Relaxed structures from a DFT study of Ta in place of Zr at the 180° domain wall on (010) in polar orthorhombic (Pca21) ZrO2

They can include metastable forms and reference structures, such as a clean host or a free molecule. Learned potentials proposed many of the starting structures, and made any amorphous part.

The defect with the wall at one place (O112TaZr55, charge +1), relaxed in r2SCAN+rVV10:
168
Lattice="5.0826 5.2714 0 -5.0826 5.2714 0 0.0007 0.0002 35.3542" pbc="T T T"
O -1.261 1.379 0.214
O -3.803 6.54 0.213
O 1.28 6.539 0.214
O -1.261 6.65 0.214
Zr 0.035 2.817 1.173
Zr -2.506 5.1 1.172
Zr 2.577 5.1 1.172
Zr 0.035 8.088 1.173
O -3.154 3.31 2.127
O 1.929 3.31 2.128
O -0.613 4.605 2.128
O -0.613 9.877 2.128
O -0.609 1.965 2.902
O -3.15 5.95 2.902
O 1.932 5.95 2.902
O -0.609 7.236 2.902
Zr 0.05 0.173 3.877
Zr 0.05 5.445 3.877
Zr -2.491 7.74 3.876
Zr 2.591 7.74 3.876
O -1.218 3.879 4.838
O -3.759 4.034 4.838
O 1.323 4.034 4.838
O -1.218 9.15 4.838
O 1.322 1.398 5.252
O -1.22 6.514 5.252
O 3.863 6.514 5.252
O 1.322 6.67 5.252
Zr 0.049 2.808 6.219
Zr -2.493 5.104 6.219
Zr 2.59 5.104 6.219
Zr 0.049 8.079 6.22
O -3.153 3.312 7.187
O 1.93 3.312 7.187
O -0.612 4.599 7.187
O -0.612 9.87 7.187
O -0.62 1.966 7.962
O -3.161 5.944 7.962
O 1.921 5.944 7.962
O -0.62 7.237 7.962
Zr 0.027 0.178 8.924
Zr 0.027 5.449 8.924
Zr -2.514 7.731 8.923
Zr 2.568 7.731 8.923
O 1.27 3.898 9.875
O -1.271 4.01 9.875
O 3.811 4.01 9.876
O 1.27 9.169 9.875
O 1.296 1.377 10.317
O -1.245 6.531 10.317
O 3.838 6.531 10.317
O 1.297 6.649 10.317
Zr -0.005 2.811 11.248
Zr -2.546 5.096 11.248
Zr 2.536 5.096 11.248
Zr -0.005 8.082 11.248
O -1.894 3.311 12.234
O 3.188 3.312 12.235
O 0.646 4.595 12.233
O 0.648 9.865 12.235
O 0.625 1.961 13.002
O -1.917 5.943 13.003
O 3.166 5.944 13.002
O 0.624 7.233 13.003
Zr -0.041 0.169 13.951
Zr -0.041 5.438 13.952
Zr -2.582 7.736 13.952
Zr 2.499 7.738 13.951
O 1.233 3.867 14.948
O -1.309 4.035 14.951
O 3.775 4.036 14.951
O 1.232 9.14 14.954
O -1.322 1.406 15.348
O 1.22 6.499 15.35
O -3.864 6.497 15.353
O -1.322 6.677 15.35
Zr -0.039 2.795 16.302
Zr -2.579 5.104 16.304
Zr 2.504 5.108 16.299
Zr -0.039 8.069 16.301
O -1.878 3.335 17.329
O 3.202 3.337 17.324
O 0.665 4.567 17.318
O 0.668 9.832 17.34
O 0.639 1.94 18.045
O -1.905 5.962 18.039
O 3.181 5.967 18.037
O 0.636 7.215 18.042
Zr -0.067 0.161 19.008
Zr -0.057 5.424 18.994
Zr -2.604 7.745 18.997
Zr 2.471 7.742 19.006
O 1.208 3.849 20.021
O -1.33 4.049 20.021
O 3.748 4.052 20.023
O 1.202 9.121 20.078
O -1.355 1.419 20.402
O -3.895 6.48 20.425
O 1.191 6.468 20.395
O -1.345 6.681 20.396
Zr -0.068 2.792 21.361
Zr -2.586 5.117 21.36
Zr 2.482 5.106 21.368
Zr -0.076 8.036 21.369
O -1.91 3.335 22.377
O 3.166 3.309 22.362
O 0.666 4.532 22.41
O 0.591 9.866 22.49
O 0.586 1.881 23.117
O 3.288 5.934 23.096
O -1.88 5.973 23.063
O 0.695 7.182 23.05
Ta -0.056 0.169 24.081
Zr -0.059 5.436 24.078
Zr -2.613 7.745 24.052
Zr 2.493 7.755 24.073
O 3.789 4.126 25.003
O 1.177 9.159 25.005
O 1.222 3.831 25.075
O -1.339 4.066 25.059
O -1.297 1.409 25.405
O -3.909 6.415 25.369
O 1.218 6.502 25.434
O -1.351 6.727 25.425
Zr 2.49 5.124 26.447
Zr -0.046 8.078 26.444
Zr -0.059 2.811 26.451
Zr -2.59 5.117 26.45
O -1.894 3.332 27.402
O 3.201 3.346 27.389
O 0.653 4.584 27.417
O 0.664 9.845 27.411
O 0.701 1.925 28.093
O -1.858 5.984 28.116
O 3.225 5.989 28.114
O 0.675 7.212 28.119
Zr -0.023 0.169 29.145
Zr -2.561 7.753 29.139
Zr -0.024 5.443 29.151
Zr 2.512 7.752 29.152
O 1.232 3.866 30.093
O -1.312 4.051 30.092
O 3.772 4.051 30.089
O 1.229 9.142 30.098
O -1.293 1.409 30.491
O -3.835 6.514 30.484
O 1.248 6.513 30.495
O -1.296 6.683 30.493
Zr -0.029 2.812 31.497
Zr -2.572 5.111 31.497
Zr 2.513 5.107 31.497
Zr -0.031 8.084 31.5
O -1.906 3.316 32.44
O 3.177 3.316 32.441
O 0.636 4.606 32.439
O 0.635 9.879 32.441
O 0.661 1.964 33.207
O -1.881 5.956 33.209
O 3.201 5.956 33.208
O 0.659 7.237 33.21
Zr 0.006 0.181 34.202
Zr 0.006 5.452 34.201
Zr -2.535 7.738 34.201
Zr 2.547 7.739 34.2
O -1.234 3.9 35.127
O -3.775 4.019 35.127
O 1.307 4.019 35.127
O -1.234 9.171 35.127

The defect with the wall at one place (O112TaZr55, charge +1), relaxed in r2SCAN+rVV10:
168
Lattice="5.0826 5.2714 0 -5.0826 5.2714 0 0.0007 0.0002 35.3542" pbc="T T T"
O -1.234 1.376 0.226
O -3.775 6.529 0.226
O 1.308 6.529 0.226
O -1.234 6.647 0.226
Zr 0.067 2.81 1.157
Zr -2.474 5.095 1.157
Zr 2.609 5.095 1.157
Zr 0.068 8.081 1.158
O -3.125 3.31 2.144
O 1.957 3.31 2.143
O -0.584 4.594 2.143
O -0.585 9.864 2.144
O -0.563 1.96 2.912
O -3.104 5.943 2.912
O 1.979 5.941 2.912
O -0.562 7.232 2.912
Zr 0.102 0.167 3.861
Zr 0.103 5.437 3.861
Zr -2.438 7.736 3.86
Zr 2.644 7.735 3.861
O -1.171 3.867 4.857
O -3.713 4.035 4.86
O 1.371 4.033 4.861
O -1.17 9.139 4.862
O -1.157 1.225 5.262
O -1.158 6.498 5.259
O -3.699 6.676 5.257
O 1.384 6.675 5.26
Zr 0.101 2.794 6.21
Zr -2.442 5.106 6.208
Zr 2.641 5.103 6.213
Zr 0.101 8.067 6.21
O -3.14 3.336 7.233
O 1.94 3.333 7.238
O -0.602 4.565 7.226
O -0.606 9.831 7.249
O -3.119 5.965 7.947
O 1.967 5.961 7.949
O -0.576 1.939 7.954
O -0.574 7.214 7.952
Zr 0.128 0.161 8.917
Zr 0.118 5.423 8.903
Zr -2.41 7.741 8.915
Zr 2.666 7.743 8.906
O -1.147 3.848 9.93
O 1.391 4.047 9.93
O -3.687 4.05 9.932
O -1.141 9.12 9.987
O -1.127 1.208 10.334
O -1.129 6.466 10.304
O -3.667 6.689 10.311
O 1.407 6.68 10.305
Zr 0.128 2.792 11.269
Zr -2.421 5.104 11.276
Zr 2.647 5.116 11.268
Zr 0.137 8.035 11.278
O -3.104 3.308 12.271
O 1.972 3.334 12.285
O -0.604 4.531 12.318
O -0.529 9.866 12.398
O -0.524 1.88 13.026
O -3.225 5.933 13.006
O 1.943 5.973 12.972
O -0.632 7.182 12.96
Ta 0.118 0.169 13.989
Zr 0.12 5.435 13.986
Zr 2.674 7.744 13.961
Zr -2.432 7.753 13.981
O -3.728 4.124 14.911
O -1.116 9.159 14.913
O -1.161 3.831 14.983
O 1.4 4.065 14.968
O 1.358 1.407 15.314
O 3.97 6.415 15.278
O -1.157 6.502 15.343
O 1.411 6.725 15.334
Zr 0.12 2.81 16.359
Zr -2.429 5.122 16.355
Zr 2.651 5.115 16.358
Zr 0.107 8.078 16.352
O -3.139 3.345 17.296
O 1.956 3.331 17.309
O -0.59 4.584 17.325
O -0.602 9.844 17.319
O -0.638 1.925 18.002
O -3.163 5.987 18.023
O 1.921 5.983 18.025
O -0.613 7.212 18.028
Zr 2.623 7.752 19.048
Zr 0.085 0.168 19.054
Zr 0.086 5.442 19.059
Zr -2.45 7.751 19.06
O -1.169 3.866 20
O -3.71 4.05 19.997
O 1.375 4.05 20
O -1.167 9.141 20.006
O -1.186 1.242 20.393
O 1.355 1.407 20.399
O -1.186 6.512 20.403
O 1.358 6.681 20.402
Zr 0.091 2.811 21.405
Zr -2.451 5.106 21.405
Zr 2.634 5.109 21.405
Zr 0.093 8.083 21.408
O -3.115 3.315 22.349
O 1.968 3.315 22.348
O -0.573 4.605 22.347
O -0.572 9.878 22.349
O -0.598 1.963 23.115
O -3.138 5.955 23.116
O 1.944 5.955 23.117
O -0.596 7.236 23.118
Zr 0.058 0.18 24.109
Zr 0.057 5.451 24.109
Zr -2.484 7.738 24.108
Zr 2.598 7.737 24.11
O 1.297 3.899 25.035
O -1.244 4.017 25.035
O 3.838 4.018 25.035
O 1.297 9.17 25.035
O -1.218 1.267 25.476
O 1.324 1.378 25.476
O -1.218 6.538 25.476
O 1.324 6.648 25.476
Zr 0.028 2.816 26.435
Zr -2.514 5.099 26.435
Zr 2.569 5.099 26.435
Zr 0.027 8.087 26.435
O -1.866 3.309 27.39
O -4.407 4.604 27.39
O 0.676 4.604 27.39
O -1.866 8.581 27.39
O 0.672 1.964 28.165
O -1.869 5.949 28.165
O 3.214 5.949 28.165
O 0.672 7.235 28.165
Zr 0.013 0.173 29.14
Zr 0.013 5.444 29.14
Zr -2.528 7.74 29.139
Zr 2.555 7.74 29.139
O 1.281 3.878 30.1
O -1.26 4.033 30.1
O 3.823 4.033 30.1
O 1.281 9.149 30.1
O -1.258 1.397 30.514
O -3.799 6.513 30.515
O 1.283 6.514 30.514
O -1.258 6.669 30.515
Zr 0.015 2.807 31.483
Zr -2.526 5.103 31.482
Zr 2.556 5.103 31.482
Zr 0.015 8.079 31.483
O -1.867 3.311 32.45
O -4.407 4.598 32.45
O 0.675 4.598 32.45
O -1.867 8.582 32.45
O 0.683 1.965 33.225
O -1.858 5.943 33.224
O 3.225 5.943 33.224
O 0.683 7.237 33.225
Zr 0.036 0.176 34.187
Zr 0.036 5.448 34.187
Zr -2.505 7.73 34.186
Zr 2.578 7.73 34.186
O -1.207 3.896 35.138
O -3.748 4.009 35.139
O 1.334 4.009 35.139
O -1.207 9.168 35.138

The defect with the wall at one place (O112TaZr55, charge +1), relaxed in r2SCAN+rVV10:
168
Lattice="5.0826 5.2714 0 -5.0826 5.2714 0 0.0007 0.0002 35.3542" pbc="T T T"
O -1.273 1.376 0.221
O -3.814 6.534 0.221
O 1.269 6.534 0.221
O -1.273 6.648 0.221
Zr 0.025 2.812 1.167
Zr -2.517 5.097 1.167
Zr 2.566 5.096 1.167
Zr 0.025 8.084 1.167
O -3.166 3.309 2.135
O 1.916 3.309 2.136
O -0.625 4.599 2.136
O -0.625 9.871 2.135
O -0.615 1.963 2.91
O -3.157 5.944 2.91
O 1.926 5.944 2.91
O -0.615 7.234 2.91
Zr 0.043 0.17 3.871
Zr 0.043 5.442 3.871
Zr -2.499 7.736 3.871
Zr 2.584 7.736 3.871
O -1.229 3.876 4.846
O -3.771 4.03 4.846
O 1.312 4.03 4.846
O -1.23 9.147 4.846
O 1.317 1.395 5.26
O -1.224 6.509 5.26
O 3.858 6.51 5.26
O 1.317 6.667 5.26
Zr 0.04 2.803 6.214
Zr -2.501 5.101 6.214
Zr 2.582 5.101 6.215
Zr 0.04 8.075 6.215
O -3.164 3.312 7.197
O 1.92 3.31 7.196
O -0.623 4.592 7.197
O -0.623 9.864 7.196
O -0.625 1.964 7.969
O -3.166 5.939 7.97
O 1.917 5.939 7.97
O -0.624 7.235 7.97
Zr 0.022 0.174 8.918
Zr 0.022 5.445 8.919
Zr -2.519 7.727 8.919
Zr 2.563 7.728 8.918
O 1.266 3.894 9.882
O -1.275 4.003 9.886
O 3.808 4.005 9.885
O 1.265 9.168 9.888
O 1.293 1.373 10.328
O -1.248 6.525 10.326
O 3.835 6.525 10.323
O 1.293 6.647 10.326
Zr -0.012 2.804 11.245
Zr -2.552 5.092 11.247
Zr 2.531 5.094 11.242
Zr -0.011 8.078 11.244
O -1.895 3.311 12.25
O 3.185 3.313 12.245
O 0.647 4.587 12.238
O 0.65 9.852 12.26
O 0.614 1.957 13.014
O -1.93 5.941 13.009
O 3.156 5.946 13.006
O 0.611 7.232 13.012
Zr -0.052 5.428 13.94
Zr -2.6 7.737 13.943
Zr -0.062 0.165 13.954
Zr 2.475 7.735 13.951
O 1.216 3.856 14.957
O -1.322 4.038 14.957
O 3.755 4.041 14.959
O 1.209 9.128 15.014
O 1.2 6.472 15.344
O -1.336 6.673 15.345
O -1.345 1.411 15.351
O -3.885 6.485 15.374
Zr -0.06 2.792 16.3
Zr -2.578 5.113 16.299
Zr 2.49 5.101 16.307
Zr -0.067 8.036 16.309
O -1.908 3.331 17.314
O 3.169 3.306 17.3
O 0.669 4.532 17.348
O 0.592 9.866 17.428
O 3.286 5.931 18.04
O -1.882 5.969 18.006
O 0.693 7.183 17.995
O 0.584 1.881 18.059
Ta -0.055 0.168 19.02
Zr -0.056 5.435 19.018
Zr -2.611 7.743 18.992
Zr 2.496 7.752 19.013
O 3.791 4.122 19.942
O 1.18 9.158 19.945
O 1.225 3.83 20.015
O -1.337 4.063 19.998
O -1.295 1.406 20.346
O -3.908 6.413 20.309
O 1.22 6.501 20.375
O -1.348 6.724 20.365
Zr -0.057 2.809 21.39
Zr -2.589 5.114 21.39
Zr 2.492 5.122 21.386
Zr -0.044 8.077 21.383
O -1.89 3.332 22.343
O 3.205 3.346 22.33
O 0.657 4.581 22.358
O 0.668 9.841 22.353
O 0.701 1.922 23.03
O -1.857 5.984 23.053
O 3.226 5.989 23.051
O 0.676 7.209 23.057
Zr -0.027 0.165 24.084
Zr -0.028 5.44 24.089
Zr -2.565 7.753 24.078
Zr 2.507 7.752 24.09
O 1.226 3.859 25.039
O -1.318 4.055 25.038
O 3.766 4.055 25.036
O 1.223 9.135 25.044
O -1.297 1.415 25.426
O -3.839 6.505 25.419
O 1.244 6.504 25.43
O -1.3 6.688 25.428
Zr -0.031 2.805 26.44
Zr -2.574 5.114 26.441
Zr 2.511 5.111 26.441
Zr -0.032 8.077 26.444
O -1.879 3.333 27.407
O 3.204 3.333 27.407
O -4.421 4.587 27.407
O 0.663 4.586 27.406
O 0.679 1.941 28.126
O -1.863 5.976 28.127
O 3.219 5.977 28.127
O 0.677 7.213 28.129
Zr -0.021 0.169 29.143
Zr -0.021 5.44 29.142
Zr -2.562 7.747 29.143
Zr 2.521 7.748 29.142
O 1.238 3.87 30.099
O -1.303 4.046 30.1
O 3.779 4.046 30.1
O 1.238 9.141 30.099
O -1.295 1.405 30.5
O -3.836 6.511 30.501
O 1.247 6.51 30.501
O -1.295 6.676 30.501
Zr -0.027 2.809 31.492
Zr -2.569 5.106 31.491
Zr 2.514 5.106 31.491
Zr -0.027 8.08 31.491
O -1.906 3.312 32.447
O 3.177 3.312 32.447
O 0.636 4.601 32.447
O 0.636 9.872 32.447
O 0.651 1.963 33.217
O -1.89 5.95 33.217
O 3.192 5.95 33.216
O 0.651 7.234 33.217
Zr -0.003 0.177 34.195
Zr -0.003 5.449 34.195
Zr -2.544 7.734 34.194
Zr 2.539 7.734 34.194
O -1.246 3.898 35.134
O -3.787 4.013 35.134
O 1.295 4.013 35.134
O -1.246 9.169 35.134

The defect with the wall at one place (O112TaZr55, charge +1), relaxed in r2SCAN+rVV10:
168
Lattice="5.0826 5.2714 0 -5.0826 5.2714 0 0.0007 0.0002 35.3542" pbc="T T T"
O -1.275 1.376 0.222
O -3.816 6.534 0.222
O 1.266 6.534 0.221
O -1.275 6.647 0.222
Zr 0.021 2.812 1.168
Zr -2.52 5.097 1.168
Zr 2.563 5.097 1.168
Zr 0.022 8.084 1.168
O -3.172 3.31 2.138
O 1.91 3.311 2.138
O -0.631 4.598 2.138
O -0.631 9.869 2.138
O -0.62 1.962 2.909
O -3.162 5.945 2.909
O 1.92 5.946 2.909
O -0.62 7.234 2.909
Zr 0.04 0.169 3.872
Zr 0.04 5.441 3.871
Zr -2.501 7.737 3.871
Zr 2.581 7.737 3.871
O -1.233 3.871 4.853
O -3.774 4.035 4.853
O 1.308 4.035 4.853
O -1.233 9.143 4.853
O 1.314 1.403 5.257
O -1.228 6.502 5.257
O 3.855 6.503 5.257
O 1.314 6.675 5.257
Zr 0.033 2.799 6.219
Zr -2.509 5.106 6.218
Zr 2.574 5.105 6.219
Zr 0.032 8.071 6.219
O -3.203 3.33 7.223
O 1.882 3.329 7.222
O -0.661 4.574 7.223
O -0.66 9.846 7.222
O -0.652 1.944 7.951
O -3.194 5.958 7.952
O 1.888 5.958 7.951
O -0.653 7.216 7.951
Zr 0.034 0.164 8.92
Zr 0.032 5.436 8.921
Zr -2.509 7.738 8.92
Zr 2.574 7.739 8.919
O -1.242 3.866 9.918
O -3.781 4.035 9.922
O 1.3 4.034 9.916
O -1.24 9.138 9.916
O 1.315 1.399 10.322
O -1.227 6.502 10.32
O 3.857 6.501 10.318
O 1.315 6.674 10.32
Zr 0.032 2.798 11.269
Zr -2.509 5.103 11.271
Zr 2.575 5.102 11.266
Zr 0.032 8.072 11.27
O -3.186 3.322 12.283
O 1.906 3.312 12.265
O -0.635 4.587 12.259
O -0.637 9.861 12.266
O -0.636 1.963 13.036
O -3.176 5.936 13.043
O 1.909 5.942 13.026
O -0.635 7.235 13.033
Zr 0.012 0.173 13.976
Zr 0.023 5.441 13.964
Zr -2.528 7.729 13.974
Zr 2.552 7.728 13.983
O 1.258 3.893 14.948
O -1.28 4.006 14.947
O 3.799 4.008 14.95
O 1.248 9.17 15.006
O 1.288 1.372 15.407
O -1.245 6.52 15.382
O 3.828 6.523 15.386
O 1.288 6.635 15.379
Zr -0.024 2.807 16.3
Zr -2.545 5.106 16.301
Zr 2.53 5.088 16.306
Zr -0.028 8.049 16.311
O -1.92 3.306 17.291
O 3.159 3.282 17.28
O 0.658 4.553 17.327
O 0.58 9.883 17.412
O -1.908 5.947 18.039
O 0.664 7.201 18.027
O 0.562 1.894 18.081
O 3.264 5.913 18.067
Ta -0.051 0.173 19.026
Zr -0.051 5.437 19.024
Zr -2.602 7.736 18.997
Zr 2.501 7.747 19.016
O 3.8 4.111 19.941
O 1.187 9.169 19.938
O 1.232 3.836 20.008
O -1.33 4.052 19.994
O -3.9 6.42 20.317
O -1.287 1.397 20.354
O 1.23 6.507 20.384
O -1.339 6.717 20.375
Zr -0.049 2.809 21.39
Zr -2.581 5.111 21.389
Zr 2.499 5.118 21.386
Zr -0.036 8.078 21.382
O -1.89 3.327 22.34
O 3.206 3.342 22.329
O 0.656 4.582 22.355
O 0.67 9.842 22.351
O 0.698 1.922 23.035
O -1.861 5.979 23.058
O 3.223 5.985 23.056
O 0.672 7.211 23.062
Zr -0.025 0.164 24.086
Zr -0.027 5.439 24.091
Zr -2.563 7.751 24.08
Zr 2.509 7.75 24.091
O 1.227 3.859 25.039
O -1.317 4.053 25.039
O 3.768 4.053 25.037
O 1.225 9.135 25.045
O -1.295 1.413 25.428
O -3.837 6.505 25.422
O 1.246 6.504 25.432
O -1.298 6.686 25.43
Zr -0.029 2.805 26.441
Zr -2.572 5.113 26.442
Zr 2.512 5.11 26.443
Zr -0.031 8.077 26.445
O -1.879 3.332 27.408
O 3.204 3.332 27.409
O -4.421 4.587 27.408
O 0.663 4.586 27.407
O 0.679 1.94 28.128
O -1.864 5.975 28.13
O 3.219 5.976 28.128
O 0.676 7.213 28.131
Zr -0.021 0.169 29.144
Zr -0.02 5.439 29.143
Zr -2.562 7.747 29.144
Zr 2.521 7.748 29.143
O 1.237 3.87 30.1
O -1.303 4.045 30.101
O 3.779 4.045 30.101
O 1.238 9.141 30.101
O -1.295 1.404 30.502
O -3.836 6.511 30.502
O 1.247 6.511 30.502
O -1.295 6.675 30.503
Zr -0.028 2.809 31.493
Zr -2.569 5.105 31.492
Zr 2.513 5.105 31.492
Zr -0.028 8.08 31.493
O -1.907 3.312 32.448
O 3.175 3.312 32.448
O 0.634 4.601 32.448
O 0.634 9.873 32.448
O 0.648 1.963 33.218
O -1.893 5.949 33.218
O 3.19 5.95 33.218
O 0.648 7.234 33.218
Zr -0.005 0.177 34.196
Zr -0.005 5.449 34.196
Zr -2.546 7.734 34.195
Zr 2.537 7.734 34.195
O -1.248 3.898 35.135
O -3.789 4.013 35.136
O 1.293 4.013 35.136
O -1.248 9.169 35.135

The defect with the wall at one place (O112TaZr55, charge +1), relaxed in r2SCAN+rVV10:
168
Lattice="5.0826 5.2714 0 -5.0826 5.2714 0 0.0007 0.0002 35.3542" pbc="T T T"
O -1.223 1.376 0.216
O -3.764 6.534 0.216
O 1.318 6.534 0.216
O -1.223 6.647 0.216
Zr 0.074 2.812 1.163
Zr -2.467 5.097 1.163
Zr 2.616 5.097 1.163
Zr 0.074 8.083 1.163
O -3.119 3.311 2.134
O 1.963 3.311 2.134
O -0.578 4.597 2.134
O -0.578 9.869 2.134
O -0.566 1.961 2.904
O -3.107 5.946 2.904
O 1.975 5.946 2.904
O -0.566 7.233 2.904
Zr 0.097 0.169 3.867
Zr 0.097 5.44 3.867
Zr -2.444 7.738 3.866
Zr 2.638 7.738 3.866
O -1.175 3.87 4.85
O -3.716 4.036 4.851
O 1.366 4.036 4.85
O -1.175 9.142 4.85
O -1.17 1.23 5.252
O -1.17 6.502 5.252
O -3.711 6.676 5.252
O 1.372 6.676 5.252
Zr 0.091 2.799 6.215
Zr -2.45 5.106 6.216
Zr 2.632 5.106 6.216
Zr 0.091 8.071 6.216
O -3.147 3.332 7.223
O 1.936 3.332 7.223
O -0.605 4.573 7.222
O -0.606 9.843 7.223
O -0.595 1.942 7.945
O -3.135 5.962 7.945
O 1.947 5.961 7.946
O -0.594 7.214 7.946
Zr 0.098 0.164 8.916
Zr 0.099 5.434 8.917
Zr -2.442 7.742 8.917
Zr 2.639 7.74 8.917
O -1.174 3.86 9.921
O -3.717 4.042 9.924
O 1.367 4.041 9.924
O -1.173 9.133 9.926
O -1.159 1.22 10.315
O -1.16 6.494 10.313
O -3.701 6.682 10.311
O 1.381 6.681 10.314
Zr 0.097 2.794 11.273
Zr -2.446 5.109 11.27
Zr 2.637 5.105 11.274
Zr 0.097 8.067 11.271
O -3.146 3.336 12.293
O 1.935 3.334 12.297
O -0.607 4.568 12.285
O -0.612 9.833 12.308
O -0.591 1.94 13.015
O -3.131 5.966 13.009
O 1.954 5.961 13.011
O -0.586 7.216 13.014
Zr 0.109 0.164 13.979
Zr 0.101 5.427 13.966
Zr -2.427 7.741 13.978
Zr 2.647 7.741 13.969
O -1.165 3.856 14.979
O -3.706 4.045 14.984
O 1.373 4.041 14.984
O -1.16 9.13 15.039
O -1.147 1.218 15.4
O -1.149 6.48 15.372
O -3.688 6.68 15.376
O 1.386 6.671 15.374
Zr 0.111 2.798 16.323
Zr -2.436 5.1 16.331
Zr 2.631 5.113 16.331
Zr 0.12 8.044 16.335
O -3.075 3.283 17.293
O 1.99 3.311 17.315
O -0.576 4.558 17.34
O -0.506 9.885 17.424
O -0.622 7.208 18.049
O -0.527 1.896 18.111
O -3.219 5.907 18.09
O 1.953 5.95 18.069
Zr 0.074 5.448 19.047
Zr -2.487 7.722 19.035
Zr 2.615 7.749 19.031
Ta 0.055 0.187 19.055
O 3.871 4.067 19.936
O 1.259 9.231 19.903
O 1.315 3.885 19.987
O -1.244 4.011 19.98
O 1.293 1.345 20.382
O -1.214 6.544 20.414
O 3.908 6.487 20.368
O 1.351 6.688 20.415
Zr 0.033 2.821 21.385
Zr -2.506 5.104 21.381
Zr 2.57 5.1 21.378
Zr 0.034 8.097 21.377
O -1.87 3.297 22.304
O -4.393 4.598 22.318
O 0.676 4.607 22.32
O -1.865 8.577 22.296
O 0.691 1.955 23.08
O -1.862 5.952 23.088
O 3.231 5.959 23.076
O 0.674 7.233 23.086
Zr 0.021 0.171 24.085
Zr 0.017 5.444 24.089
Zr -2.521 7.745 24.082
Zr 2.555 7.745 24.085
O 1.277 3.87 25.029
O -1.266 4.041 25.027
O 3.818 4.042 25.024
O 1.277 9.143 25.032
O -1.247 1.405 25.429
O -3.787 6.511 25.43
O 1.295 6.509 25.432
O -1.248 6.677 25.433
Zr 0.02 2.805 26.434
Zr -2.521 5.108 26.436
Zr 2.562 5.108 26.435
Zr 0.02 8.078 26.437
O -1.834 3.328 27.398
O -4.376 4.587 27.398
O 0.707 4.587 27.397
O -1.834 8.6 27.398
O 0.72 1.943 28.126
O -1.822 5.971 28.127
O 3.261 5.971 28.125
O 0.72 7.214 28.127
Zr 0.027 0.168 29.138
Zr 0.027 5.439 29.137
Zr -2.514 7.745 29.137
Zr 2.569 7.746 29.137
O 1.286 3.87 30.094
O -1.255 4.043 30.094
O 3.828 4.043 30.094
O 1.287 9.141 30.094
O -1.246 1.403 30.496
O -3.787 6.51 30.497
O 1.295 6.51 30.496
O -1.246 6.674 30.497
Zr 0.022 2.808 31.487
Zr -2.519 5.104 31.486
Zr 2.563 5.104 31.486
Zr 0.022 8.079 31.486
O -1.857 3.312 32.442
O -4.398 4.6 32.442
O 0.684 4.6 32.442
O -1.857 8.583 32.442
O 0.699 1.962 33.212
O -1.842 5.949 33.212
O 3.241 5.949 33.212
O 0.699 7.234 33.212
Zr 0.047 0.177 34.19
Zr 0.047 5.448 34.19
Zr -2.494 7.733 34.19
Zr 2.588 7.733 34.19
O -1.196 3.897 35.13
O -3.737 4.013 35.13
O 1.346 4.013 35.13
O -1.196 9.169 35.13
